Relaxed structures from a DFT study of an adlayer of SiH on Ni(111)

They can include metastable forms and reference structures, such as a clean host or a free molecule. Learned potentials proposed many of the starting structures, and made any amorphous part.

A slab (HNi64Si, net moment 38.2 μB), relaxed in rev-vdW-DF2 with the first 32 atoms held:
66
Lattice="9.8909 0 0 -4.9455 8.5658 0 0 0 22.5" pbc="T T F"
Ni 0 0 6
Ni 2.473 0 6
Ni 4.946 0 6
Ni 7.418 0 6
Ni -1.236 2.141 6
Ni 1.236 2.141 6
Ni 3.709 2.141 6
Ni 6.182 2.141 6
Ni -2.473 4.283 6
Ni 0 4.283 6
Ni 2.473 4.283 6
Ni 4.946 4.283 6
Ni -3.709 6.424 6
Ni -1.236 6.424 6
Ni 1.236 6.424 6
Ni 3.709 6.424 6
Ni 0 1.428 8.019
Ni 2.473 1.428 8.019
Ni 4.946 1.428 8.019
Ni 7.418 1.428 8.019
Ni -1.236 3.569 8.019
Ni 1.236 3.569 8.019
Ni 3.709 3.569 8.019
Ni 6.182 3.569 8.019
Ni -2.473 5.71 8.019
Ni 0 5.71 8.019
Ni 2.473 5.71 8.019
Ni 4.946 5.71 8.019
Ni -3.709 7.852 8.019
Ni -1.236 7.852 8.019
Ni 1.236 7.852 8.019
Ni 3.709 7.852 8.019
Ni 1.24 0.714 10.032
Ni 3.715 0.711 10.034
Ni 6.188 0.716 10.032
Ni 8.659 0.711 10.021
Ni 0.008 2.848 10.032
Ni 2.474 2.85 10.04
Ni 7.42 2.849 10.032
Ni 4.954 2.85 10.039
Ni -1.231 4.99 10.034
Ni 1.242 4.994 10.034
Ni 3.714 4.998 10.04
Ni 6.187 4.993 10.034
Ni -2.47 7.136 10.033
Ni 0.009 7.137 10.034
Ni 2.483 7.135 10.032
Ni 4.947 7.135 10.032
Ni 1.247 2.14 12.049
Ni 3.715 2.139 12.034
Ni 6.184 2.14 12.048
Ni -2.472 4.289 12.034
Ni 0.012 4.289 12.033
Ni 2.479 4.279 12.035
Ni 4.95 4.279 12.034
Ni -3.696 6.412 12.033
Ni -1.23 6.42 12.031
Ni 1.237 6.411 12.033
Ni 3.715 6.415 12.049
Ni -2.455 8.56 12.033
Ni -0.005 8.562 12.034
Ni -1.229 2.199 12.052
Ni -4.887 8.532 12.054
Ni 2.426 8.531 12.052
Si 8.658 0.712 13.656
H 8.655 0.713 15.158

A slab (HNi64Si, net moment 38.4 μB), relaxed in rev-vdW-DF2 with the first 32 atoms held:
66
Lattice="9.8909 0 0 -4.9455 8.5658 0 0 0 22.5" pbc="T T F"
Ni 0 0 6
Ni 2.473 0 6
Ni 4.946 0 6
Ni 7.418 0 6
Ni -1.236 2.141 6
Ni 1.236 2.141 6
Ni 3.709 2.141 6
Ni 6.182 2.141 6
Ni -2.473 4.283 6
Ni 0 4.283 6
Ni 2.473 4.283 6
Ni 4.946 4.283 6
Ni -3.709 6.424 6
Ni -1.236 6.424 6
Ni 1.236 6.424 6
Ni 3.709 6.424 6
Ni 0 1.428 8.019
Ni 2.473 1.428 8.019
Ni 4.946 1.428 8.019
Ni 7.418 1.428 8.019
Ni -1.236 3.569 8.019
Ni 1.236 3.569 8.019
Ni 3.709 3.569 8.019
Ni 6.182 3.569 8.019
Ni -2.473 5.71 8.019
Ni 0 5.71 8.019
Ni 2.473 5.71 8.019
Ni 4.946 5.71 8.019
Ni -3.709 7.852 8.019
Ni -1.236 7.852 8.019
Ni 1.236 7.852 8.019
Ni 3.709 7.852 8.019
Ni 1.243 0.711 10.031
Ni 3.714 0.71 10.031
Ni 6.183 0.709 10.039
Ni 8.665 0.709 10.039
Ni 2.477 2.85 10.031
Ni 7.423 2.85 10.032
Ni 0.002 2.853 10.025
Ni 4.954 2.853 10.024
Ni -1.23 4.994 10.032
Ni 1.244 4.989 10.039
Ni 3.711 4.988 10.04
Ni 6.185 4.994 10.033
Ni -2.467 7.132 10.024
Ni 0.004 7.138 10.039
Ni 2.478 7.134 10.034
Ni 4.953 7.139 10.04
Ni -1.237 2.143 12.03
Ni 6.195 2.141 12.03
Ni -2.467 4.28 12.032
Ni -0.002 4.283 12.03
Ni 4.959 4.282 12.03
Ni -3.702 6.413 12.031
Ni -1.23 6.413 12.03
Ni 1.244 6.421 12.032
Ni 3.715 6.421 12.033
Ni 2.48 8.56 12.032
Ni 1.201 2.161 12.061
Ni 3.758 2.162 12.059
Ni 2.479 4.285 12.054
Ni -2.467 8.511 12.059
Ni 0.012 8.558 12.056
Ni 4.946 8.559 12.054
Si 2.485 1.419 13.675
H 2.493 1.417 15.175

A slab (HNi64Si, net moment 38.4 μB), relaxed in rev-vdW-DF2 with the first 32 atoms held:
66
Lattice="9.8909 0 0 -4.9455 8.5658 0 0 0 22.5" pbc="T T F"
Ni 0 0 6
Ni 2.473 0 6
Ni 4.946 0 6
Ni 7.418 0 6
Ni -1.236 2.141 6
Ni 1.236 2.141 6
Ni 3.709 2.141 6
Ni 6.182 2.141 6
Ni -2.473 4.283 6
Ni 0 4.283 6
Ni 2.473 4.283 6
Ni 4.946 4.283 6
Ni -3.709 6.424 6
Ni -1.236 6.424 6
Ni 1.236 6.424 6
Ni 3.709 6.424 6
Ni 0 1.428 8.019
Ni 2.473 1.428 8.019
Ni 4.946 1.428 8.019
Ni 7.418 1.428 8.019
Ni -1.236 3.569 8.019
Ni 1.236 3.569 8.019
Ni 3.709 3.569 8.019
Ni 6.182 3.569 8.019
Ni -2.473 5.71 8.019
Ni 0 5.71 8.019
Ni 2.473 5.71 8.019
Ni 4.946 5.71 8.019
Ni -3.709 7.852 8.019
Ni -1.236 7.852 8.019
Ni 1.236 7.852 8.019
Ni 3.709 7.852 8.019
Ni 1.242 0.709 10.032
Ni 3.712 0.712 10.025
Ni 6.187 0.709 10.031
Ni 8.663 0.711 10.024
Ni 4.954 2.848 10.039
Ni 7.421 2.847 10.039
Ni 0.004 2.853 10.033
Ni 2.479 2.853 10.032
Ni -1.228 4.998 10.039
Ni 1.242 4.99 10.023
Ni 3.713 4.998 10.038
Ni 6.188 4.993 10.033
Ni -2.462 7.134 10.039
Ni 0.007 7.136 10.031
Ni 2.478 7.135 10.031
Ni 4.947 7.134 10.038
Ni 0.013 -0.001 12.03
Ni 2.472 0.001 12.03
Ni -1.223 2.141 12.03
Ni 1.242 2.138 12.032
Ni 3.708 2.141 12.03
Ni -2.467 4.279 12.032
Ni 0.007 4.271 12.03
Ni 2.48 4.271 12.03
Ni 4.954 4.279 12.032
Ni -3.702 6.418 12.032
Ni 4.911 0.019 12.061
Ni 7.468 0.021 12.059
Ni 6.188 2.143 12.054
Ni -1.235 6.417 12.054
Ni 1.243 6.37 12.057
Ni 3.721 6.417 12.055
Si 1.249 7.842 13.674
H 1.255 7.834 15.175

A slab (H4Ni64Si4, net moment 34.9 μB), relaxed in rev-vdW-DF2 with the first 32 atoms held:
72
Lattice="9.8909 0 0 -4.9455 8.5658 0 0 0 22.5" pbc="T T F"
Ni 0 0 6
Ni 2.473 0 6
Ni 4.946 0 6
Ni 7.418 0 6
Ni -1.236 2.141 6
Ni 1.236 2.141 6
Ni 3.709 2.141 6
Ni 6.182 2.141 6
Ni -2.473 4.283 6
Ni 0 4.283 6
Ni 2.473 4.283 6
Ni 4.946 4.283 6
Ni -3.709 6.424 6
Ni -1.236 6.424 6
Ni 1.236 6.424 6
Ni 3.709 6.424 6
Ni 0 1.428 8.019
Ni 2.473 1.428 8.019
Ni 4.946 1.428 8.019
Ni 7.418 1.428 8.019
Ni -1.236 3.569 8.019
Ni 1.236 3.569 8.019
Ni 3.709 3.569 8.019
Ni 6.182 3.569 8.019
Ni -2.473 5.71 8.019
Ni 0 5.71 8.019
Ni 2.473 5.71 8.019
Ni 4.946 5.71 8.019
Ni -3.709 7.852 8.019
Ni -1.236 7.852 8.019
Ni 1.236 7.852 8.019
Ni 3.709 7.852 8.019
Ni 1.248 0.725 10.047
Ni 3.714 0.724 10.047
Ni 6.204 0.701 10.047
Ni 8.645 0.699 10.045
Ni 0.022 2.847 10.045
Ni 4.939 2.845 10.047
Ni 7.426 2.855 9.984
Ni -1.219 4.987 10.031
Ni 1.255 4.982 10.045
Ni 3.705 4.981 10.047
Ni 6.176 4.985 10.033
Ni -2.466 7.149 10.033
Ni 0.004 7.131 9.984
Ni 4.956 7.132 9.983
Ni 2.48 7.154 10.045
Ni 2.48 2.851 10.109
Ni 6.257 2.21 11.998
Ni 8.613 2.209 11.998
Ni -2.461 4.304 12.023
Ni -3.673 6.403 12.024
Ni -1.249 6.403 12.023
Ni 1.157 6.427 11.998
Ni 3.816 6.428 11.999
Ni -0.022 8.466 11.998
Ni 4.996 8.471 11.999
Ni -0.01 4.288 12.054
Ni 4.977 4.287 12.06
Ni -2.461 8.536 12.06
Ni 1.154 2.081 12.223
Ni 3.822 2.076 12.217
Ni 2.483 4.384 12.223
Ni 2.484 8.559 12.574
Si -0.542 1.1 13.689
Si 5.485 1.116 13.685
Si 2.485 6.335 13.689
Si 2.499 2.839 13.769
H -0.432 1.157 15.186
H 5.396 1.168 15.184
H 2.492 6.216 15.186
H 2.491 2.844 15.274

A slab (H4Ni64Si4, net moment 35.8 μB), relaxed in rev-vdW-DF2 with the first 32 atoms held:
72
Lattice="9.8909 0 0 -4.9455 8.5658 0 0 0 22.5" pbc="T T F"
Ni 0 0 6
Ni 2.473 0 6
Ni 4.946 0 6
Ni 7.418 0 6
Ni -1.236 2.141 6
Ni 1.236 2.141 6
Ni 3.709 2.141 6
Ni 6.182 2.141 6
Ni -2.473 4.283 6
Ni 0 4.283 6
Ni 2.473 4.283 6
Ni 4.946 4.283 6
Ni -3.709 6.424 6
Ni -1.236 6.424 6
Ni 1.236 6.424 6
Ni 3.709 6.424 6
Ni 0 1.428 8.019
Ni 2.473 1.428 8.019
Ni 4.946 1.428 8.019
Ni 7.418 1.428 8.019
Ni -1.236 3.569 8.019
Ni 1.236 3.569 8.019
Ni 3.709 3.569 8.019
Ni 6.182 3.569 8.019
Ni -2.473 5.71 8.019
Ni 0 5.71 8.019
Ni 2.473 5.71 8.019
Ni 4.946 5.71 8.019
Ni -3.709 7.852 8.019
Ni -1.236 7.852 8.019
Ni 1.236 7.852 8.019
Ni 3.709 7.852 8.019
Ni 1.254 0.706 10.029
Ni 3.707 0.705 10.029
Ni 6.199 0.706 10.029
Ni 8.653 0.705 10.029
Ni 2.481 2.845 10.013
Ni 7.427 2.845 10.013
Ni 0.008 2.861 10.042
Ni 4.954 2.861 10.042
Ni -1.223 5 10.045
Ni 1.24 5 10.044
Ni 3.723 5 10.045
Ni 6.186 5 10.044
Ni -2.466 7.136 10.046
Ni 0.008 7.136 10.026
Ni 2.48 7.136 10.046
Ni 4.953 7.136 10.026
Ni 0.014 0.094 12.024
Ni 4.96 0.094 12.024
Ni -1.227 2.14 12.032
Ni 1.258 2.141 12.031
Ni 3.719 2.14 12.032
Ni 6.203 2.141 12.031
Ni 2.49 4.193 12.033
Ni 7.435 4.193 12.033
Ni 2.487 0.033 12.076
Ni 7.433 0.033 12.077
Ni 0.016 4.245 12.091
Ni 4.962 4.245 12.091
Ni -3.691 6.418 12.108
Ni -1.218 6.421 12.108
Ni 1.255 6.418 12.108
Ni 3.728 6.421 12.108
Si -2.453 5.562 13.715
Si 2.493 5.562 13.715
Si 0.021 7.294 13.706
Si 4.967 7.294 13.706
H -2.447 5.48 15.214
H 2.498 5.481 15.214
H 0.018 7.393 15.204
H 4.964 7.393 15.204

A slab (H4Ni64Si4, net moment 35.2 μB), relaxed in rev-vdW-DF2 with the first 32 atoms held:
72
Lattice="9.8909 0 0 -4.9455 8.5658 0 0 0 22.5" pbc="T T F"
Ni 0 0 6
Ni 2.473 0 6
Ni 4.946 0 6
Ni 7.418 0 6
Ni -1.236 2.141 6
Ni 1.236 2.141 6
Ni 3.709 2.141 6
Ni 6.182 2.141 6
Ni -2.473 4.283 6
Ni 0 4.283 6
Ni 2.473 4.283 6
Ni 4.946 4.283 6
Ni -3.709 6.424 6
Ni -1.236 6.424 6
Ni 1.236 6.424 6
Ni 3.709 6.424 6
Ni 0 1.428 8.019
Ni 2.473 1.428 8.019
Ni 4.946 1.428 8.019
Ni 7.418 1.428 8.019
Ni -1.236 3.569 8.019
Ni 1.236 3.569 8.019
Ni 3.709 3.569 8.019
Ni 6.182 3.569 8.019
Ni -2.473 5.71 8.019
Ni 0 5.71 8.019
Ni 2.473 5.71 8.019
Ni 4.946 5.71 8.019
Ni -3.709 7.852 8.019
Ni -1.236 7.852 8.019
Ni 1.236 7.852 8.019
Ni 3.709 7.852 8.019
Ni 1.244 0.7 10.046
Ni 3.701 0.703 10.029
Ni 6.205 0.706 10.035
Ni 8.657 0.7 10.049
Ni 7.42 2.85 10.003
Ni 0.002 2.853 10.037
Ni 2.488 2.854 10.014
Ni 4.957 2.856 10.036
Ni 1.232 4.979 10.038
Ni 3.721 4.992 10.029
Ni 6.192 5.002 10.036
Ni 0.01 7.134 10.021
Ni 2.483 7.144 10.028
Ni 4.957 7.137 10.035
Ni -1.221 4.997 10.055
Ni -2.462 7.136 10.064
Ni 4.956 0.091 12.024
Ni 6.191 2.146 12.03
Ni 1.317 2.174 12.038
Ni 3.729 2.157 12.032
Ni 8.597 2.151 12.04
Ni 7.425 4.208 12.037
Ni 2.503 4.256 12.033
Ni 1.314 6.357 12.032
Ni 3.672 6.373 12.038
Ni 0.004 0.031 12.122
Ni 2.51 0.03 12.082
Ni 0.023 4.241 12.122
Ni 4.95 4.262 12.063
Ni -3.689 6.406 12.121
Ni -1.17 6.431 12.13
Ni 2.448 8.538 12.117
Si 0.026 1.599 13.684
Si -2.413 5.589 13.718
Si 4.855 7.098 13.714
Si 0.204 7.259 13.666
H 0.016 1.664 15.184
H -2.39 5.498 15.216
H 4.756 7.065 15.211
H 0.279 7.294 15.166

A slab (H6Ni64Si6, net moment 30.9 μB), relaxed in rev-vdW-DF2 with the first 32 atoms held:
76
Lattice="9.8909 0 0 -4.9455 8.5658 0 0 0 22.5" pbc="T T F"
Ni 0 0 6
Ni 2.473 0 6
Ni 4.946 0 6
Ni 7.418 0 6
Ni -1.236 2.141 6
Ni 1.236 2.141 6
Ni 3.709 2.141 6
Ni 6.182 2.141 6
Ni -2.473 4.283 6
Ni 0 4.283 6
Ni 2.473 4.283 6
Ni 4.946 4.283 6
Ni -3.709 6.424 6
Ni -1.236 6.424 6
Ni 1.236 6.424 6
Ni 3.709 6.424 6
Ni 0 1.428 8.019
Ni 2.473 1.428 8.019
Ni 4.946 1.428 8.019
Ni 7.418 1.428 8.019
Ni -1.236 3.569 8.019
Ni 1.236 3.569 8.019
Ni 3.709 3.569 8.019
Ni 6.182 3.569 8.019
Ni -2.473 5.71 8.019
Ni 0 5.71 8.019
Ni 2.473 5.71 8.019
Ni 4.946 5.71 8.019
Ni -3.709 7.852 8.019
Ni -1.236 7.852 8.019
Ni 1.236 7.852 8.019
Ni 3.709 7.852 8.019
Ni 2.479 7.134 9.946
Ni 1.211 0.707 10
Ni 3.733 0.685 10.002
Ni 4.983 2.814 10.023
Ni 0.022 2.898 10.022
Ni 2.493 2.879 10.002
Ni -2.515 7.125 10.023
Ni 6.181 0.693 10.063
Ni 8.683 0.742 10.072
Ni 7.451 2.853 10.063
Ni -1.247 5.015 10.065
Ni 1.258 4.994 10.063
Ni 3.73 4.959 10.07
Ni 6.176 4.967 10.063
Ni -0.033 7.138 10.07
Ni 4.942 7.15 10.064
Ni 2.448 0.073 11.943
Ni 1.334 2.119 11.944
Ni 3.665 2.062 11.948
Ni -2.461 4.276 12.044
Ni 3.624 6.442 11.966
Ni 1.316 6.492 11.963
Ni 2.515 8.463 11.964
Ni 6.518 2.011 12.193
Ni -0.984 2.37 12.194
Ni 5.038 3.95 12.195
Ni -0.043 4.618 12.198
Ni 5.924 6.196 12.195
Ni -1.548 6.507 12.196
Ni 4.947 -0.001 12.347
Ni 2.482 4.266 12.343
Ni -4.924 8.563 12.353
Si 8.159 0.997 13.671
Si 4.954 2.045 13.666
Si 0.727 3.247 13.665
Si 4.209 5.274 13.671
Si 0.016 6.55 13.672
Si -3.162 7.543 13.665
H 8.024 0.901 15.166
H 4.813 2.088 15.163
H 0.752 3.105 15.162
H 4.197 5.434 15.166
H 0.177 6.488 15.165
H -3.048 7.638 15.162

A slab (H6Ni64Si6, net moment 33.8 μB), relaxed in rev-vdW-DF2 with the first 32 atoms held:
76
Lattice="9.8909 0 0 -4.9455 8.5658 0 0 0 22.5" pbc="T T F"
Ni 0 0 6
Ni 2.473 0 6
Ni 4.946 0 6
Ni 7.418 0 6
Ni -1.236 2.141 6
Ni 1.236 2.141 6
Ni 3.709 2.141 6
Ni 6.182 2.141 6
Ni -2.473 4.283 6
Ni 0 4.283 6
Ni 2.473 4.283 6
Ni 4.946 4.283 6
Ni -3.709 6.424 6
Ni -1.236 6.424 6
Ni 1.236 6.424 6
Ni 3.709 6.424 6
Ni 0 1.428 8.019
Ni 2.473 1.428 8.019
Ni 4.946 1.428 8.019
Ni 7.418 1.428 8.019
Ni -1.236 3.569 8.019
Ni 1.236 3.569 8.019
Ni 3.709 3.569 8.019
Ni 6.182 3.569 8.019
Ni -2.473 5.71 8.019
Ni 0 5.71 8.019
Ni 2.473 5.71 8.019
Ni 4.946 5.71 8.019
Ni -3.709 7.852 8.019
Ni -1.236 7.852 8.019
Ni 1.236 7.852 8.019
Ni 3.709 7.852 8.019
Ni 6.178 0.708 10.044
Ni 8.668 0.715 10.039
Ni 0.006 2.852 10.029
Ni 4.953 2.851 10.018
Ni 1.242 4.984 10.038
Ni 3.702 4.988 10.027
Ni 6.204 4.984 10.021
Ni -2.465 7.134 10.018
Ni 0.003 7.144 10.044
Ni 2.488 7.13 9.991
Ni 4.95 7.149 10.027
Ni 1.241 0.711 10.051
Ni 3.722 0.706 10.068
Ni 2.478 2.853 10.051
Ni 7.427 2.86 10.05
Ni -1.236 4.987 10.051
Ni 4.943 4.359 12.017
Ni 1.325 6.445 12.021
Ni 3.713 6.422 12.027
Ni 6.115 6.389 12.017
Ni 2.499 8.478 12.021
Ni 1.254 2.132 12.096
Ni 6.197 2.129 12.089
Ni 8.654 2.115 12.095
Ni 3.741 2.154 12.101
Ni 0.023 4.297 12.096
Ni 2.505 4.307 12.097
Ni 7.391 4.298 12.116
Ni -1.219 6.418 12.089
Ni -2.468 8.532 12.101
Ni 0.047 8.538 12.138
Ni 4.94 8.526 12.098
Si 7.409 1.271 13.71
Si 4.998 3.003 13.706
Si 0.13 5.798 13.711
Si -2.575 7.02 13.706
Si 2.509 1.407 13.757
Si -0.004 2.857 13.753
H 7.387 1.15 15.207
H 5.022 3.136 15.201
H 0.223 5.878 15.207
H -2.68 6.932 15.201
H 2.546 1.385 15.258
H -0.042 2.879 15.254

A slab (H6Ni64Si6, net moment 33.6 μB), relaxed in rev-vdW-DF2 with the first 32 atoms held:
76
Lattice="9.8909 0 0 -4.9455 8.5658 0 0 0 22.5" pbc="T T F"
Ni 0 0 6
Ni 2.473 0 6
Ni 4.946 0 6
Ni 7.418 0 6
Ni -1.236 2.141 6
Ni 1.236 2.141 6
Ni 3.709 2.141 6
Ni 6.182 2.141 6
Ni -2.473 4.283 6
Ni 0 4.283 6
Ni 2.473 4.283 6
Ni 4.946 4.283 6
Ni -3.709 6.424 6
Ni -1.236 6.424 6
Ni 1.236 6.424 6
Ni 3.709 6.424 6
Ni 0 1.428 8.019
Ni 2.473 1.428 8.019
Ni 4.946 1.428 8.019
Ni 7.418 1.428 8.019
Ni -1.236 3.569 8.019
Ni 1.236 3.569 8.019
Ni 3.709 3.569 8.019
Ni 6.182 3.569 8.019
Ni -2.473 5.71 8.019
Ni 0 5.71 8.019
Ni 2.473 5.71 8.019
Ni 4.946 5.71 8.019
Ni -3.709 7.852 8.019
Ni -1.236 7.852 8.019
Ni 1.236 7.852 8.019
Ni 3.709 7.852 8.019
Ni 3.7 0.704 10.027
Ni 6.201 0.702 10.026
Ni 2.476 2.853 10.021
Ni 4.949 2.868 10.027
Ni 7.426 2.85 10.018
Ni -1.217 4.985 10.026
Ni 6.173 4.987 10.027
Ni 0.008 7.133 10.018
Ni 4.949 7.136 10.021
Ni -2.469 7.151 10.027
Ni 1.247 0.708 10.054
Ni 8.658 0.709 10.059
Ni 0.006 2.855 10.059
Ni 1.239 4.992 10.059
Ni 3.72 4.991 10.054
Ni 2.479 7.138 10.059
Ni 4.956 0.053 12.029
Ni 3.778 2.102 12.024
Ni 6.141 2.106 12.029
Ni -2.462 4.335 12.029
Ni -3.64 6.385 12.024
Ni -1.277 6.389 12.029
Ni 7.406 0.007 12.095
Ni 1.262 2.131 12.095
Ni 8.629 2.156 12.12
Ni -0.012 4.29 12.095
Ni 2.495 4.266 12.094
Ni 4.994 4.255 12.131
Ni 1.21 6.439 12.121
Ni 3.735 6.414 12.095
Ni -4.923 8.549 12.094
Ni -2.424 8.538 12.131
Si 2.601 2.782 13.717
Si 7.273 2.939 13.681
Si 5.073 7.065 13.717
Si -0.146 7.223 13.681
Si 0.003 1.425 13.755
Si 2.476 5.708 13.755
H 2.732 2.707 15.211
H 7.18 2.993 15.181
H 5.204 6.989 15.211
H -0.239 7.276 15.181
H -0.006 1.431 15.256
H 2.466 5.713 15.257

A slab (H6Ni64Si6, net moment 33.5 μB), relaxed in rev-vdW-DF2 with the first 32 atoms held:
76
Lattice="9.8909 0 0 -4.9455 8.5658 0 0 0 22.5" pbc="T T F"
Ni 0 0 6
Ni 2.473 0 6
Ni 4.946 0 6
Ni 7.418 0 6
Ni -1.236 2.141 6
Ni 1.236 2.141 6
Ni 3.709 2.141 6
Ni 6.182 2.141 6
Ni -2.473 4.283 6
Ni 0 4.283 6
Ni 2.473 4.283 6
Ni 4.946 4.283 6
Ni -3.709 6.424 6
Ni -1.236 6.424 6
Ni 1.236 6.424 6
Ni 3.709 6.424 6
Ni 0 1.428 8.019
Ni 2.473 1.428 8.019
Ni 4.946 1.428 8.019
Ni 7.418 1.428 8.019
Ni -1.236 3.569 8.019
Ni 1.236 3.569 8.019
Ni 3.709 3.569 8.019
Ni 6.182 3.569 8.019
Ni -2.473 5.71 8.019
Ni 0 5.71 8.019
Ni 2.473 5.71 8.019
Ni 4.946 5.71 8.019
Ni -3.709 7.852 8.019
Ni -1.236 7.852 8.019
Ni 1.236 7.852 8.019
Ni 3.709 7.852 8.019
Ni 1.228 0.712 10.037
Ni 8.66 0.707 10.049
Ni 0.026 2.846 10.047
Ni 7.441 2.849 10.041
Ni 2.476 2.861 10.049
Ni 4.957 2.853 9.977
Ni -1.216 4.983 10.035
Ni 1.246 5 10.048
Ni 3.703 4.992 10.035
Ni 6.214 4.994 10.011
Ni -2.479 7.119 9.984
Ni 2.476 7.131 10.037
Ni 3.722 0.716 10.056
Ni 6.173 0.698 10.058
Ni 4.941 7.133 10.058
Ni -0.001 7.158 10.051
Ni 3.8 2.248 12.043
Ni 6.159 2.174 12.018
Ni 5.059 4.258 11.964
Ni -1.305 6.435 12.016
Ni 6.194 6.385 12.044
Ni -2.516 8.438 11.981
Ni 7.409 0.015 12.091
Ni -1.197 2.129 12.113
Ni -2.452 4.282 12.087
Ni 0.009 4.282 12.1
Ni 2.451 4.267 12.143
Ni 3.76 6.408 12.141
Ni 1.202 6.453 12.077
Ni -4.925 8.529 12.082
Ni 1.369 2.046 12.169
Ni 4.863 0.045 12.292
Si 2.919 1.118 13.651
Si 7.324 1.496 13.718
Si 0.104 2.836 13.747
Si 3.941 4.817 13.695
Si -0.115 5.79 13.712
Si 2.443 7.162 13.76
H 2.916 1.129 15.155
H 7.224 1.578 15.214
H 0.134 2.841 15.249
H 4.059 4.622 15.182
H -0.222 5.819 15.209
H 2.409 7.195 15.261

A slab (H8Ni64Si8, net moment 33.3 μB), relaxed in rev-vdW-DF2 with the first 32 atoms held:
80
Lattice="9.8909 0 0 -4.9455 8.5658 0 0 0 22.5" pbc="T T F"
Ni 0 0 6
Ni 2.473 0 6
Ni 4.946 0 6
Ni 7.418 0 6
Ni -1.236 2.141 6
Ni 1.236 2.141 6
Ni 3.709 2.141 6
Ni 6.182 2.141 6
Ni -2.473 4.283 6
Ni 0 4.283 6
Ni 2.473 4.283 6
Ni 4.946 4.283 6
Ni -3.709 6.424 6
Ni -1.236 6.424 6
Ni 1.236 6.424 6
Ni 3.709 6.424 6
Ni 0 1.428 8.019
Ni 2.473 1.428 8.019
Ni 4.946 1.428 8.019
Ni 7.418 1.428 8.019
Ni -1.236 3.569 8.019
Ni 1.236 3.569 8.019
Ni 3.709 3.569 8.019
Ni 6.182 3.569 8.019
Ni -2.473 5.71 8.019
Ni 0 5.71 8.019
Ni 2.473 5.71 8.019
Ni 4.946 5.71 8.019
Ni -3.709 7.852 8.019
Ni -1.236 7.852 8.019
Ni 1.236 7.852 8.019
Ni 3.709 7.852 8.019
Ni 1.249 0.707 10.042
Ni 3.707 0.707 10.044
Ni 6.194 0.707 10.042
Ni 8.653 0.707 10.044
Ni 0.005 2.86 10.044
Ni 2.479 2.852 10.012
Ni 4.95 2.86 10.044
Ni 7.424 2.852 10.012
Ni -1.224 4.99 10.042
Ni 1.235 4.99 10.044
Ni 3.721 4.99 10.042
Ni 6.18 4.99 10.044
Ni -2.468 7.143 10.044
Ni 0.006 7.135 10.012
Ni 2.478 7.143 10.044
Ni 4.952 7.135 10.012
Ni -1.225 2.135 12.077
Ni 1.248 2.135 12.064
Ni 3.72 2.135 12.077
Ni 6.193 2.135 12.064
Ni -2.461 4.276 12.065
Ni 0.011 4.276 12.111
Ni 2.484 4.276 12.065
Ni 4.957 4.276 12.111
Ni -3.698 6.418 12.077
Ni -1.225 6.418 12.064
Ni 1.248 6.418 12.077
Ni 3.721 6.418 12.064
Ni -4.934 8.559 12.065
Ni -2.461 8.559 12.111
Ni 0.012 8.559 12.064
Ni 2.484 8.559 12.111
Si 0.02 1.416 13.745
Si 4.965 1.416 13.745
Si 2.476 2.854 13.744
Si 7.421 2.853 13.744
Si -2.453 5.699 13.745
Si 2.493 5.699 13.745
Si 0.003 7.136 13.744
Si 4.948 7.136 13.744
H 0.017 1.418 15.245
H 4.962 1.418 15.245
H 2.471 2.857 15.244
H 7.416 2.857 15.244
H -2.456 5.701 15.245
H 2.49 5.701 15.245
H -0.002 7.139 15.244
H 4.943 7.139 15.244

A slab (H8Ni64Si8, net moment 29.3 μB), relaxed in rev-vdW-DF2 with the first 32 atoms held:
80
Lattice="9.8909 0 0 -4.9455 8.5658 0 0 0 22.5" pbc="T T F"
Ni 0 0 6
Ni 2.473 0 6
Ni 4.946 0 6
Ni 7.418 0 6
Ni -1.236 2.141 6
Ni 1.236 2.141 6
Ni 3.709 2.141 6
Ni 6.182 2.141 6
Ni -2.473 4.283 6
Ni 0 4.283 6
Ni 2.473 4.283 6
Ni 4.946 4.283 6
Ni -3.709 6.424 6
Ni -1.236 6.424 6
Ni 1.236 6.424 6
Ni 3.709 6.424 6
Ni 0 1.428 8.019
Ni 2.473 1.428 8.019
Ni 4.946 1.428 8.019
Ni 7.418 1.428 8.019
Ni -1.236 3.569 8.019
Ni 1.236 3.569 8.019
Ni 3.709 3.569 8.019
Ni 6.182 3.569 8.019
Ni -2.473 5.71 8.019
Ni 0 5.71 8.019
Ni 2.473 5.71 8.019
Ni 4.946 5.71 8.019
Ni -3.709 7.852 8.019
Ni -1.236 7.852 8.019
Ni 1.236 7.852 8.019
Ni 3.709 7.852 8.019
Ni 1.277 0.702 9.989
Ni 3.701 0.708 9.995
Ni 8.659 0.661 10.028
Ni 6.198 0.761 10.009
Ni -0.055 2.84 9.988
Ni 2.505 2.887 9.999
Ni 6.161 4.982 10.02
Ni -2.427 7.118 10.023
Ni 4.961 7.164 9.984
Ni 4.94 2.869 10.093
Ni 7.418 2.87 10.092
Ni 1.205 4.949 10.113
Ni -1.219 5.003 10.084
Ni 3.677 5.03 10.115
Ni 0.036 7.134 10.057
Ni 2.466 7.099 10.05
Ni 1.223 2.211 11.816
Ni 4.966 0.119 11.922
Ni 6.157 6.442 11.91
Ni 2.3 8.494 12.027
Ni 8.674 1.859 12.095
Ni 3.633 1.999 12.063
Ni -2.519 4.494 12.117
Ni 0.433 0.087 12.186
Ni -0.171 3.996 12.236
Ni 4.859 4.402 12.152
Ni 3.924 6.792 12.152
Ni -2.214 8.243 12.243
Ni 6.189 2.262 12.282
Ni 1.794 5.915 12.295
Ni -0.63 6.335 12.339
Ni 2.366 3.666 13.25
Si 8.713 0.116 13.611
Si 2.033 1.269 13.625
Si -2.401 6.35 13.597
Si 0.912 7.587 13.56
Si 7.923 3.111 13.672
Si 4.591 2.934 13.806
Si 3.608 5.407 13.81
Si 0.655 4.96 13.982
H 0.934 7.85 15.04
H 8.648 0.103 15.112
H 1.906 1.077 15.112
H -2.6 6.306 15.087
H 7.945 3.148 15.176
H 3.878 5.87 15.217
H 4.848 2.681 15.266
H 0.278 5.158 15.422
